Tetragonal YHfGe from first principles

This crystal was modelled from YZrGe (I4/mmm; itself a constructed crystal) by replacing Zr by Hf.

The geometry is from r2SCAN (VASP, 500 eV cutoff) under symmetry constraints. Single-point runs followed with vdW-DF3-opt2 (Quantum ESPRESSO). Values from PBEsol (VASP) and the machine-learned potential PET-MAD-S 1.6 follow a separate relaxation.

Computing times, on virtual CPUs of a shared Intel Xeon server
Method | k-points | One run
r2SCAN (VASP) | 9×9×9 | not given
r2SCAN (GPAW) | 9×9×9 | 19 min on 6 CPUs
PBEsol (VASP) | 9×9×9 | not given
vdW-DF3-opt2 (Quantum ESPRESSO) | 9×9×9 | not given
MS2 (VASP) | 9×9×9 | not given
PET-MAD-S 1.6 | n/a | under 1 s on 1 CPU
One run is the wall time to compute the 6-atom cell from scratch, at fixed geometry with those k-points, plus any analysis of its bands, orbitals and charges, which differs between methods.

vdW-DF3-opt2 is a nonlocal van der Waals functional of the third generation, whose exchange and kernel were fitted together to molecular dimers. The density of states is a broadened average over interpolated bands, and can be 20% or more from the value at the Fermi level itself.

data_YHfGe
_symmetry_space_group_name_H-M 'I4/mmm'
_symmetry_Int_Tables_number 139
_cell_length_a 4.184
_cell_length_b 4.184
_cell_length_c 15.586
_cell_angle_alpha 90
_cell_angle_beta 90
_cell_angle_gamma 90
loop_
_atom_site_label
_atom_site_fract_x
_atom_site_fract_y
_atom_site_fract_z
Ge1 0 0 0.3722
Y1 0 0 0.176
Hf1 0 0.5 0

At 0 K, PET-MAD-S 1.6 finds no imaginary vibration in a supercell of 24 atoms.

Property | Method and value
Formation energy (eV/atom) | r2SCAN gives −0.725, PBEsol gives −0.704, PET-MAD-S 1.6 gives −0.751
Volume per atom (Å³) | r2SCAN gives 22.74, PBEsol gives 21.85, PET-MAD-S 1.6 gives 22.98
Bulk modulus (GPa) | PET-MAD-S 1.6 gives 79
Density of states at E_F (states/eV per atom) | r2SCAN gives 1.21, PBEsol gives 1.26, vdW-DF3-opt2 gives 1.36

It has no band gap in r2SCAN, and the states at the Fermi level are mainly Hf d and Y d.